Relaxed point defects in Ba4Hf2C2O7 (P4/nmm)

Each is one defect in a periodic cell, named by the atoms that it adds and removes. Nearby atoms may have rearranged, and its site needn't be the most stable one. Unless it was free, the lattice is the bulk crystal's, which may come from another functional.

Hf in place of one C atom (Ba32C15Hf17O56, charge +5, atomic moments summing to 0.6 μB), loosely relaxed in r2SCAN:
120
Lattice="11.8049 0 0 0 11.8049 0 0 0 15.3163" pbc="T T T"
O 1.52 1.47 0.049
Ba 4.447 1.523 0.012
O 7.388 1.489 0.044
Ba 10.348 1.526 0.001
Ba 1.466 4.461 0.006
Ba 7.422 4.457 0.003
O 1.525 7.425 0.048
Ba 4.448 7.364 0.006
O 7.393 7.393 0.041
Ba 10.351 7.384 0
Ba 1.459 10.355 -0.001
Ba 7.431 10.353 -0.001
O 4.423 10.373 0.057
Hf 4.459 10.343 2.026
O 0.041 0.021 2.102
O 8.871 0.025 2.1
Hf 1.49 1.506 2.095
Hf 7.396 1.5 2.084
O 2.984 2.944 2.096
O 5.916 2.95 2.103
O 0.033 2.971 2.074
O 8.858 2.97 2.097
Hf 4.447 4.424 2.095
Hf 10.348 4.458 2.132
O 0.031 5.947 2.112
O 2.964 5.921 2.102
O 5.932 5.917 2.108
O 8.862 5.943 2.13
Hf 1.497 7.414 2.098
Hf 7.397 7.409 2.084
O 0.039 8.883 2.083
O 5.919 8.875 2.114
O 8.873 8.876 2.093
Hf 10.369 10.353 2.084
O 5.918 0.017 2.176
O 2.994 8.888 2.216
O 2.989 0.007 2.259
Ba 10.352 1.539 3.994
Ba 4.423 1.627 3.992
Ba 1.464 4.48 4.035
Ba 7.418 4.456 4.017
Ba 4.441 7.156 3.96
Ba 10.359 7.386 4.029
Ba 1.333 10.369 4.013
Ba 7.634 10.365 3.98
O 4.44 4.413 4.117
O 10.356 4.427 4.127
O 10.369 10.346 4.109
O 4.673 10.279 4.176
O 7.386 1.505 4.293
O 1.456 1.564 4.283
O 1.489 7.45 4.297
O 7.352 7.468 4.31
Hf 4.687 10.067 5.984
C 3.013 11.113 6.589
Ba 7.528 1.633 6.795
Ba 1.286 1.692 6.822
Ba 7.474 7.338 6.867
Ba 1.371 7.45 6.883
C 4.427 8.055 6.884
C 10.298 1.416 7.019
C 7.183 4.476 7.038
C 10.317 7.508 7.039
C 6.509 10.668 7.048
C 1.658 4.562 7.05
C 2.017 10.72 7.396
C 4.427 7.328 7.903
C 7.274 10.43 8.015
C 10.285 1.506 8.272
C 1.506 4.432 8.291
C 7.334 4.399 8.284
C 10.271 7.4 8.289
C 1.202 10.304 8.292
Ba 10.334 4.476 8.512
Ba 4.416 4.553 8.576
Ba 10.225 10.353 8.566
Ba 4.324 10.144 9.038
O 4.438 4.447 11.068
O 10.346 4.447 11.08
O 10.31 10.354 11.1
O 7.306 1.449 11.206
O 1.601 1.467 11.209
O 1.601 7.471 11.206
O 7.306 7.487 11.199
Ba 10.345 1.511 11.293
Ba 1.481 4.44 11.307
Ba 7.403 4.439 11.306
Ba 10.345 7.404 11.297
O 4.464 10.441 11.254
Ba 4.442 1.529 11.427
Ba 4.447 7.323 11.401
Ba 1.39 10.365 11.351
Ba 7.432 10.366 11.355
O 0.011 0.018 13.227
O 8.867 0.016 13.238
Hf 1.495 1.497 13.21
Hf 7.394 1.497 13.21
O 0.016 2.977 13.227
O 5.901 2.975 13.247
O 8.873 2.977 13.221
Hf 10.346 4.457 13.232
O 0.02 5.931 13.214
O 2.984 5.921 13.245
O 5.904 5.923 13.235
O 8.87 5.93 13.2
Hf 1.499 7.41 13.202
Hf 7.392 7.409 13.2
O 0.013 8.891 13.235
O 8.866 8.891 13.25
Hf 10.335 10.356 13.243
O 2.98 0.02 13.301
O 5.908 0.019 13.31
O 2.985 2.978 13.26
Hf 4.443 4.448 13.264
O 2.988 8.89 13.288
O 5.901 8.89 13.299
Hf 4.437 10.353 13.328
O 4.449 4.452 15.312
O 10.338 4.472 15.299
O 10.35 10.364 15.304

Hf in place of one O atom (Ba32C16Hf17O55, charge +2, atomic moments summing to 2 μB), loosely relaxed in r2SCAN:
120
Lattice="11.8049 0 0 0 11.8049 0 0 0 15.3163" pbc="T T T"
O 7.377 1.474 -0.001
O 1.475 7.376 -0.001
Hf 1.475 1.473 1.93
O 5.904 5.901 2.039
O 8.854 5.901 2.039
O 5.904 8.851 2.041
O 8.854 8.851 2.037
O 5.904 0.01 2.064
O 8.853 0.01 2.064
Hf 7.378 1.473 2.083
O 5.903 2.936 2.066
O 8.852 2.937 2.062
Hf 4.424 4.422 2.122
Hf 10.333 4.421 2.122
O 0.012 5.902 2.064
O 2.939 5.901 2.064
Hf 1.476 7.375 2.083
Hf 7.378 7.375 2.062
O 0.013 8.851 2.066
O 2.938 8.851 2.062
Hf 4.425 10.33 2.121
Hf 10.332 10.33 2.121
O 0.034 0.03 2.179
O 2.918 0.03 2.167
O 0.032 2.916 2.171
O 2.919 2.915 2.176
Ba 7.379 4.439 4.028
Ba 4.44 7.376 4.026
Ba 10.316 7.376 4.03
Ba 7.38 10.314 4.028
Ba 4.516 1.472 4.058
Ba 10.238 1.472 4.056
Ba 1.477 4.514 4.055
O 4.456 4.455 4.108
O 10.301 4.451 4.106
Ba 1.478 10.236 4.058
O 4.451 10.301 4.106
O 10.299 10.297 4.106
O 7.379 7.376 4.195
O 7.378 1.474 4.252
O 1.477 7.375 4.252
Hf 1.474 1.469 6.166
Ba 7.38 7.378 6.853
C 3.619 1.471 7.011
Ba 7.375 1.472 7.024
C 11.134 1.471 7.011
C 1.474 3.614 7.01
C 7.385 4.433 7.003
Ba 1.472 7.376 7.024
C 4.435 7.385 7.004
C 10.322 7.374 7.003
C 7.374 10.32 7.003
C 1.474 11.128 7.012
C 4.531 1.472 7.905
C 10.219 1.475 7.903
C 1.473 4.532 7.898
C 1.475 10.219 7.909
Ba 4.412 4.41 8.292
C 7.369 4.404 8.258
Ba 10.34 4.414 8.287
C 4.405 7.368 8.258
C 10.346 7.378 8.257
Ba 4.417 10.337 8.289
C 7.379 10.345 8.258
Ba 10.339 10.337 8.292
Ba 1.472 1.472 8.905
O 4.389 4.388 11.019
O 10.362 4.391 11.017
O 4.391 10.361 11.018
O 10.363 10.362 11.018
O 1.489 1.478 11.176
Ba 4.59 1.472 11.243
O 7.38 1.473 11.174
Ba 10.162 1.474 11.239
Ba 7.377 4.459 11.24
Ba 1.475 4.589 11.24
O 1.478 7.376 11.174
Ba 4.461 7.375 11.238
O 7.379 7.376 11.182
Ba 10.294 7.377 11.236
Ba 1.476 10.162 11.241
Ba 7.379 10.292 11.235
O 0.005 0.004 13.179
O 2.946 0.003 13.187
O 5.892 0.002 13.196
O 8.865 0.002 13.198
Hf 1.476 1.472 13.179
Hf 7.378 1.473 13.188
O 0.006 2.943 13.18
O 2.945 2.944 13.192
O 5.891 2.944 13.196
O 8.866 2.943 13.198
Hf 4.416 4.413 13.188
Hf 10.34 4.413 13.188
O 0.005 5.887 13.196
O 2.947 5.888 13.198
O 5.888 5.887 13.195
O 8.868 5.886 13.195
Hf 1.476 7.375 13.189
Hf 7.378 7.375 13.176
O 0.005 8.862 13.196
O 2.946 8.862 13.198
O 5.889 8.866 13.194
O 8.868 8.866 13.197
Hf 4.415 10.338 13.188
Hf 10.341 10.339 13.187
O 1.473 1.473 15.301
Ba 4.478 1.47 15.287
Ba 10.277 1.472 15.289
O 4.391 4.387 15.27
Ba 7.378 4.442 15.293
O 10.368 4.386 15.268
Ba 1.475 4.477 15.291
Ba 4.444 7.376 15.296
O 7.377 7.376 15.303
Ba 10.313 7.375 15.294
Ba 1.477 10.276 15.286
Ba 7.378 10.311 15.296
O 4.392 10.362 15.268
O 10.37 10.366 15.268

Hf in place of one O atom (Ba32C16Hf17O55, charge +4), loosely relaxed in r2SCAN:
120
Lattice="11.8049 0 0 0 11.8049 0 0 0 15.3163" pbc="T T T"
Ba 7.354 4.449 0
O 10.338 4.464 0.002
O 7.351 1.457 0.056
O 7.333 7.399 0.05
O 10.345 10.63 0.134
O 1.118 1.433 0.171
Hf 0.389 11.375 0.615
O 0.213 9.474 1.774
O 2.272 11.574 1.783
O 3.032 2.848 2.035
O 3.051 8.727 2.001
O 5.713 0.13 2.078
Hf 7.293 1.514 2.145
O 8.837 2.948 2.122
O 5.913 3.03 2.118
Hf 4.416 4.442 2.127
O 2.817 5.855 2.112
O 8.745 5.893 2.115
O 5.812 5.983 2.103
O 11.659 6.117 2.107
Hf 1.5 7.361 2.07
Hf 7.343 7.378 2.138
O 8.905 8.766 2.118
Hf 4.414 10.294 2.07
O 0.048 3.109 2.212
Hf 10.28 4.511 2.158
O 5.925 8.957 2.154
Hf 1.471 1.697 2.291
Hf 10.098 10.324 2.314
O 8.679 11.762 2.259
O 4.261 10.493 4.026
Ba 10.229 1.586 4.107
O 4.325 4.456 4.11
Ba 7.339 4.455 4.099
O 10.28 4.516 4.147
Ba 4.398 7.353 4.064
Ba 1.475 10.313 4.1
Ba 7.147 10.375 4.145
Ba 4.464 1.548 4.152
Ba 1.429 4.59 4.15
Ba 10.259 7.321 4.163
O 1.39 7.483 4.164
O 10.431 10.317 4.21
O 1.488 1.476 4.28
O 7.281 1.516 4.285
O 7.322 7.412 4.263
Ba 1.476 1.492 6.966
Ba 7.383 1.51 7.003
C 10.331 1.512 7.038
Ba 1.465 7.434 7.024
C 4.394 7.438 6.998
Ba 7.368 7.4 6.957
C 4.45 1.498 7.065
C 1.456 4.521 7.061
C 7.354 4.455 7.05
C 10.325 7.366 7.071
C 1.492 10.364 7.068
C 7.288 10.354 7.06
C 4.466 7.379 8.249
C 4.378 1.49 8.316
C 10.328 1.507 8.292
C 1.476 4.313 8.297
C 7.373 4.454 8.305
C 10.314 7.459 8.321
C 1.513 10.338 8.321
C 7.482 10.352 8.299
Ba 4.421 4.43 8.395
Ba 10.319 4.466 8.397
Ba 4.47 10.347 8.361
Ba 10.375 10.373 8.393
O 1.38 7.215 11.043
O 4.572 10.388 10.993
O 4.442 4.341 11.079
O 10.311 4.408 11.08
Ba 4.487 1.476 11.247
O 7.396 1.501 11.19
Ba 10.309 1.51 11.239
Ba 1.475 4.285 11.233
Ba 4.576 7.292 11.193
O 7.475 7.409 11.218
Ba 10.313 7.356 11.239
Ba 1.512 10.326 11.24
Ba 7.5 10.316 11.234
O 10.457 10.426 11.191
O 1.304 1.279 11.314
Ba 7.397 4.414 11.255
O 3.119 8.698 12.926
Hf 1.48 7.226 12.974
Hf 4.582 10.326 13.035
O 2.958 5.815 13.135
O 8.96 0.044 13.234
Hf 1.474 1.412 13.248
Hf 7.401 1.475 13.163
Hf 4.434 4.377 13.193
Hf 10.334 4.419 13.184
O 0.036 5.812 13.177
O 5.93 5.867 13.211
Hf 7.436 7.372 13.199
O 0.047 8.787 13.212
O 5.986 8.86 13.173
Hf 10.386 10.332 13.231
O 3.035 11.748 13.234
O 5.996 11.757 13.184
O 2.93 2.876 13.296
O 5.883 2.902 13.251
O 11.755 2.871 13.25
O 8.818 2.999 13.254
O 8.912 5.919 13.259
O 8.941 8.889 13.344
O 0.194 11.594 13.702
Ba 2.149 9.625 14.934
Ba 4.564 7.236 15.249
O 4.561 10.299 15.238
Ba 4.47 1.454 15.265
Ba 10.07 1.747 15.309
Ba 1.452 4.446 15.276
O 4.41 4.461 15.291
O 1.483 7.231 15.294
Ba 10.359 7.35 15.282
Ba 7.365 10.34 15.293

Hf in place of one O atom (Ba32C16Hf17O55, charge +6), loosely relaxed in r2SCAN:
120
Lattice="11.8049 0 0 0 11.8049 0 0 0 15.3163" pbc="T T T"
O 1.369 1.366 0.069
O 10.448 10.446 0.07
O 5.978 0.011 2.021
Hf 1.527 1.524 2.013
Hf 7.408 1.505 2.033
O 5.891 2.916 2.02
O 8.809 3.061 2.037
Hf 4.437 4.434 2.045
Hf 10.334 4.526 1.985
O 2.92 5.887 2.021
O 5.906 5.901 1.997
O 0.014 5.975 2.02
O 8.886 5.965 1.982
Hf 1.508 7.403 2.033
Hf 7.366 7.362 2.019
O 3.065 8.805 2.038
O 5.97 8.882 1.983
Hf 10.245 10.241 2.034
Hf 4.53 10.33 1.982
O 8.889 8.885 2.093
O 9.098 0.131 2.204
O 2.89 2.886 2.205
O 11.765 2.851 2.17
O 0.134 9.094 2.204
O 2.856 11.762 2.171
O 0.63 0.625 3.984
O 4.456 4.451 4.041
Ba 7.28 4.502 3.99
Ba 1.505 4.566 4.049
O 10.334 4.578 4.03
Ba 4.505 7.274 3.987
Ba 10.333 7.287 4.048
O 4.582 10.332 4.029
Ba 7.294 10.329 4.05
Ba 4.569 1.504 4.052
Ba 10.011 2.129 4.126
Ba 2.132 10.006 4.126
O 7.343 1.536 4.21
O 1.541 7.341 4.21
O 7.368 7.366 4.158
O 10.337 10.331 4.301
Hf 11.452 11.445 5.308
C 10.486 0.915 6.857
Ba 1.456 7.293 6.949
Ba 7.358 7.355 6.853
C 0.925 10.481 6.857
C 4.422 1.396 7.015
Ba 7.296 1.456 6.951
C 1.398 4.418 7.015
C 7.478 4.379 6.959
C 10.31 7.416 7.012
C 4.381 7.477 6.959
C 7.417 10.308 7.013
C 10.296 1.465 7.967
C 1.458 10.296 7.976
C 7.359 4.387 8.209
C 4.388 7.358 8.21
C 4.319 1.449 8.266
C 1.451 4.32 8.266
C 10.34 7.346 8.265
C 7.345 10.338 8.266
Ba 4.442 4.438 8.369
Ba 10.285 4.477 8.42
Ba 4.477 10.284 8.42
Ba 1.492 1.493 8.496
Ba 10.158 10.159 8.61
O 1.446 1.444 11.017
O 4.419 4.419 11.047
O 10.328 4.422 11.03
O 4.423 10.325 11.03
O 10.333 10.333 11.097
Ba 4.549 1.49 11.244
O 7.421 1.475 11.163
Ba 10.201 1.499 11.219
Ba 1.491 4.547 11.246
Ba 7.366 4.455 11.223
O 1.481 7.418 11.165
Ba 4.459 7.362 11.219
O 7.422 7.418 11.175
Ba 1.498 10.2 11.218
Ba 10.309 7.356 11.266
Ba 7.357 10.306 11.261
O 0.008 0.005 13.146
O 2.942 0.005 13.132
Hf 1.465 1.463 13.053
O 0.008 2.94 13.133
Hf 10.34 4.428 13.135
Hf 4.431 10.337 13.135
O 5.909 0.002 13.191
O 8.882 0.003 13.218
Hf 7.389 1.483 13.152
O 2.933 2.932 13.167
O 5.904 2.953 13.209
O 8.881 2.953 13.201
Hf 4.425 4.421 13.162
O 0.004 5.905 13.192
O 2.956 5.902 13.209
O 5.896 5.895 13.207
O 8.877 5.897 13.202
Hf 1.484 7.386 13.154
Hf 7.385 7.38 13.157
O 0.007 8.88 13.218
O 2.957 8.877 13.199
O 5.9 8.873 13.2
Hf 10.35 10.347 13.172
O 8.884 8.883 13.268
Ba 4.471 1.482 15.21
Ba 10.287 1.55 15.209
Ba 7.372 4.438 15.235
O 10.402 4.411 15.242
Ba 1.483 4.47 15.214
Ba 4.44 7.369 15.239
Ba 10.334 7.354 15.194
Ba 1.553 10.282 15.21
Ba 7.356 10.331 15.197
O 4.415 10.4 15.24
O 7.443 1.451 15.312
O 4.361 4.358 15.261
O 1.454 7.44 15.312
O 7.408 7.406 15.294

Hf in place of one O atom (Ba32C16Hf17O55, charge +3, atomic moments summing to 0.5 μB), relaxed in r2SCAN:
120
Lattice="11.8049 0 0 0 11.8049 0 0 0 15.3163" pbc="T T T"
O 1.465 1.463 0.005
O 7.376 1.472 0.009
O 1.473 7.374 0.01
Hf 1.476 1.473 1.983
O 8.856 8.852 2.049
O 2.932 0.021 2.139
O 5.905 0.014 2.084
O 8.855 0.014 2.078
Hf 7.379 1.474 2.074
O 0.024 2.929 2.14
O 2.93 2.929 2.139
O 5.907 2.936 2.086
O 8.853 2.937 2.076
Hf 4.432 4.43 2.125
Hf 10.33 4.429 2.122
O 0.015 5.904 2.084
O 2.938 5.904 2.086
O 5.909 5.906 2.071
O 8.855 5.905 2.06
Hf 1.476 7.376 2.074
Hf 7.381 7.378 2.072
O 0.015 8.851 2.079
O 2.939 8.85 2.077
O 5.906 8.851 2.06
Hf 4.432 10.327 2.122
Hf 10.33 10.327 2.119
O 0.023 0.021 2.153
Ba 4.519 1.477 4.014
Ba 10.232 1.478 4.009
Ba 7.384 4.444 4.03
Ba 1.478 4.518 4.013
Ba 4.447 7.38 4.03
Ba 10.312 7.38 4.028
Ba 1.478 10.227 4.007
Ba 7.383 10.309 4.023
O 4.425 4.424 4.118
O 10.327 4.422 4.112
O 4.424 10.325 4.112
O 10.323 10.321 4.109
O 7.384 7.382 4.219
O 7.378 1.474 4.278
O 1.478 7.376 4.278
Hf 1.468 1.459 5.948
Ba 7.372 7.371 6.847
C 3.546 1.462 6.931
C 11.173 1.463 6.904
C 1.468 3.539 6.93
C 1.469 11.167 6.906
Ba 7.363 1.469 6.963
C 7.379 4.423 7.016
Ba 1.472 7.364 6.962
C 4.426 7.379 7.016
C 10.324 7.37 7.013
C 7.369 10.321 7.013
C 10.315 1.464 7.835
C 1.467 10.315 7.844
C 4.393 1.461 7.873
C 1.464 4.393 7.865
C 7.359 4.358 8.269
Ba 10.31 4.429 8.335
C 4.36 7.357 8.269
C 10.379 7.367 8.267
Ba 4.433 10.307 8.335
Ba 10.303 10.303 8.325
C 7.369 10.378 8.267
Ba 4.42 4.419 8.351
Ba 1.423 1.424 8.952
O 4.381 4.379 11.024
O 10.366 4.372 11.007
O 4.376 10.363 11.008
O 10.372 10.37 10.995
O 7.395 1.48 11.189
O 1.592 1.587 11.208
O 1.482 7.393 11.189
O 7.382 7.38 11.176
Ba 4.573 1.481 11.271
Ba 10.149 1.48 11.272
Ba 7.375 4.454 11.257
Ba 1.483 4.571 11.27
Ba 4.456 7.372 11.256
Ba 10.302 7.372 11.251
Ba 1.484 10.147 11.274
Ba 7.376 10.3 11.252
O 0.012 0.01 13.138
O 2.949 0 13.194
O 5.891 0.003 13.194
O 8.868 0.005 13.199
Hf 1.481 1.479 13.218
Hf 7.375 1.475 13.202
O 0.003 2.946 13.191
O 5.894 2.948 13.202
O 8.865 2.946 13.206
Hf 4.421 4.419 13.213
Hf 10.339 4.416 13.202
O 0.005 5.889 13.194
O 2.95 5.892 13.202
O 5.894 5.893 13.197
O 8.871 5.891 13.195
Hf 1.478 7.372 13.202
Hf 7.382 7.379 13.171
O 0.007 8.865 13.198
O 2.948 8.863 13.207
O 5.893 8.868 13.195
O 8.874 8.871 13.196
Hf 4.418 10.336 13.202
Hf 10.344 10.342 13.194
O 2.957 2.956 13.254
Ba 4.459 1.478 15.302
Ba 10.296 1.478 15.296
O 4.422 4.42 15.286
Ba 7.379 4.448 15.3
O 10.358 4.406 15.274
Ba 1.48 4.458 15.301
Ba 4.449 7.376 15.301
O 7.38 7.378 15.309
Ba 10.315 7.377 15.3
Ba 1.479 10.294 15.297
Ba 7.38 10.313 15.301
O 4.409 10.355 15.274
O 10.372 10.37 15.265

Hf in place of one O atom (Ba32C16Hf17O55, charge +1, atomic moments summing to 1.5 μB), loosely relaxed in r2SCAN:
120
Lattice="11.8049 0 0 0 11.8049 0 0 0 15.3163" pbc="T T T"
O 1.465 1.464 0.004
O 7.375 1.47 0.006
O 1.473 7.372 0.006
Hf 1.475 1.473 2.003
O 5.91 5.906 2.048
O 8.85 5.906 2.042
O 5.908 8.848 2.043
O 8.851 8.847 2.032
O 0.018 0.015 2.125
O 2.934 0.016 2.113
O 5.907 0.007 2.065
O 8.851 0.008 2.063
Hf 7.377 1.473 2.099
O 0.018 2.932 2.115
O 2.934 2.932 2.113
O 5.907 2.941 2.067
O 8.85 2.941 2.059
Hf 4.429 4.427 2.118
Hf 10.33 4.425 2.114
O 0.008 5.906 2.066
O 2.942 5.904 2.066
Hf 1.476 7.375 2.098
Hf 7.378 7.377 2.065
O 0.009 8.848 2.063
O 2.942 8.849 2.059
Hf 4.429 10.327 2.114
Hf 10.33 10.328 2.115
Ba 7.381 4.432 4.023
Ba 4.436 7.379 4.019
Ba 10.321 7.379 4.021
Ba 7.38 10.318 4.018
Ba 4.477 1.475 4.059
Ba 10.274 1.475 4.059
O 4.449 4.448 4.105
O 10.304 4.444 4.101
Ba 1.478 4.475 4.06
Ba 1.477 10.272 4.057
O 4.445 10.304 4.1
O 10.299 10.297 4.101
O 7.384 7.38 4.205
O 7.379 1.473 4.259
O 1.476 7.375 4.259
Hf 1.482 1.471 6.13
Ba 7.373 7.373 6.853
C 3.625 1.469 7.008
Ba 7.366 1.473 7.008
C 11.126 1.47 6.987
C 1.475 3.616 7.003
C 7.39 4.438 7.003
Ba 1.475 7.368 7.008
C 4.44 7.39 7.004
C 10.312 7.364 7.001
C 7.365 10.311 7.002
C 1.476 11.117 6.992
C 4.508 1.463 7.938
C 10.226 1.469 7.898
C 1.464 4.508 7.925
C 1.47 10.227 7.913
Ba 4.389 4.387 8.297
C 7.358 4.397 8.257
Ba 10.35 4.393 8.283
C 4.398 7.355 8.258
C 10.349 7.377 8.255
Ba 4.397 10.347 8.285
C 7.38 10.348 8.256
Ba 10.35 10.35 8.288
Ba 1.456 1.456 8.884
O 4.385 4.385 11.029
O 10.355 4.386 11.018
O 4.389 10.353 11.02
O 10.357 10.357 11.013
O 1.555 1.547 11.201
O 7.392 1.479 11.184
Ba 10.165 1.479 11.248
Ba 7.376 4.449 11.237
Ba 1.479 4.563 11.249
O 1.482 7.388 11.184
Ba 4.452 7.374 11.232
O 7.383 7.381 11.169
Ba 10.3 7.375 11.239
Ba 1.481 10.163 11.249
Ba 7.378 10.298 11.235
Ba 4.565 1.477 11.25
O 0.006 0.005 13.156
O 5.894 -0.001 13.192
O 8.864 0 13.198
Hf 1.479 1.476 13.205
Hf 7.376 1.474 13.2
O 0.001 2.946 13.192
O 5.895 2.949 13.199
O 8.863 2.947 13.204
O 2.954 2.952 13.243
Hf 4.418 4.415 13.197
Hf 10.338 4.415 13.191
O 0.003 5.89 13.191
O 2.952 5.893 13.2
O 5.892 5.892 13.186
O 8.866 5.889 13.189
Hf 1.475 7.373 13.2
Hf 7.38 7.376 13.165
O 0.003 8.862 13.197
O 2.951 8.858 13.204
O 5.892 8.863 13.189
O 8.867 8.867 13.193
Hf 4.417 10.336 13.191
Hf 10.341 10.338 13.186
O 2.949 11.803 13.196
Ba 4.457 1.475 15.305
Ba 10.298 1.478 15.301
O 4.423 4.422 15.272
Ba 7.378 4.432 15.301
O 10.351 4.412 15.264
Ba 1.476 4.453 15.306
Ba 4.436 7.377 15.307
O 7.377 7.373 15.298
Ba 10.323 7.376 15.296
Ba 1.479 10.295 15.3
O 4.414 10.348 15.264
Ba 7.377 10.319 15.302
O 10.361 10.359 15.261

Hf in place of one O atom (Ba32C16Hf17O55, charge +5, atomic moments summing to 0.6 μB), loosely relaxed in r2SCAN:
120
Lattice="11.8049 0 0 0 11.8049 0 0 0 15.3163" pbc="T T T"
O 1.357 1.355 0.091
O 10.456 10.454 0.071
O 5.991 0.015 2.013
Hf 1.511 1.508 2.04
Hf 7.422 1.508 2.043
O 5.896 2.925 2.021
O 8.815 3.07 2.045
Hf 10.344 4.532 1.998
O 2.928 5.893 2.022
O 5.906 5.903 1.99
O 0.018 5.988 2.014
O 8.884 5.968 1.98
Hf 1.512 7.42 2.043
Hf 7.371 7.368 2.018
O 3.072 8.812 2.044
O 5.971 8.882 1.979
O 8.885 8.883 2.042
Hf 4.534 10.341 1.999
Hf 4.433 4.43 2.057
Hf 10.244 10.241 2.055
O 9.087 0.131 2.189
O 2.884 2.881 2.23
O 11.779 2.882 2.178
O 0.134 9.085 2.188
O 2.885 11.777 2.178
O 0.568 0.565 3.89
Ba 7.279 4.513 3.991
O 10.35 4.615 4.04
Ba 4.515 7.277 3.992
O 4.619 10.347 4.04
Ba 4.588 1.504 4.055
O 4.469 4.465 4.053
Ba 1.508 4.586 4.054
Ba 10.338 7.318 4.056
Ba 7.32 10.335 4.057
O 7.353 1.553 4.205
Ba 10.033 2.148 4.18
O 1.555 7.35 4.206
O 7.372 7.368 4.151
Ba 2.154 10.029 4.179
O 10.219 10.217 4.279
Hf 11.374 11.371 5.263
C 10.562 0.837 6.902
Ba 7.364 7.363 6.855
C 0.841 10.559 6.902
C 4.427 1.405 7.017
Ba 7.346 1.449 6.966
C 1.408 4.424 7.018
C 7.457 4.39 6.96
Ba 1.453 7.344 6.967
C 10.307 7.401 7.021
C 4.393 7.455 6.96
C 7.403 10.305 7.021
C 10.224 1.537 7.901
C 1.539 10.221 7.903
C 7.339 4.413 8.21
C 4.415 7.337 8.21
C 4.314 1.442 8.268
C 1.445 4.311 8.268
C 10.335 7.351 8.275
C 7.353 10.333 8.275
Ba 1.44 1.437 8.42
Ba 4.427 4.426 8.357
Ba 10.282 4.466 8.405
Ba 4.468 10.278 8.404
Ba 10.185 10.182 8.581
O 1.435 1.432 11.007
O 10.323 4.423 11.035
O 4.426 10.322 11.035
O 4.419 4.417 11.052
O 10.333 10.332 11.1
Ba 4.533 1.487 11.238
O 7.418 1.479 11.16
Ba 10.199 1.499 11.2
Ba 1.491 4.53 11.235
Ba 7.359 4.459 11.215
O 1.482 7.414 11.161
Ba 4.461 7.357 11.214
O 7.416 7.412 11.176
Ba 1.501 10.196 11.201
Ba 10.307 7.358 11.262
Ba 7.36 10.303 11.262
Hf 1.462 1.459 13.033
O 2.943 0.007 13.138
O 0.01 2.94 13.138
Hf 10.341 4.426 13.138
Hf 4.429 10.339 13.138
O 0.008 0.006 13.156
O 5.906 0.006 13.194
O 8.883 0.005 13.217
Hf 7.39 1.482 13.154
O 2.931 2.928 13.172
O 5.904 2.952 13.211
O 8.88 2.956 13.197
Hf 4.42 4.417 13.167
O 0.009 5.903 13.194
O 2.954 5.901 13.21
O 5.894 5.892 13.205
O 8.876 5.896 13.202
Hf 1.486 7.388 13.155
Hf 7.384 7.381 13.161
O 0.007 8.881 13.217
O 2.959 8.878 13.197
O 5.899 8.873 13.202
Hf 10.355 10.352 13.173
O 8.885 8.882 13.271
Ba 4.47 1.482 15.229
Ba 10.292 1.551 15.218
Ba 7.376 4.437 15.242
O 10.406 4.417 15.246
Ba 1.487 4.468 15.23
Ba 4.439 7.373 15.242
Ba 10.339 7.357 15.204
Ba 1.555 10.29 15.217
Ba 7.36 10.336 15.204
O 4.42 10.403 15.246
O 7.446 1.464 15.309
O 4.358 4.354 15.267
O 1.467 7.444 15.309
O 7.398 7.395 15.288
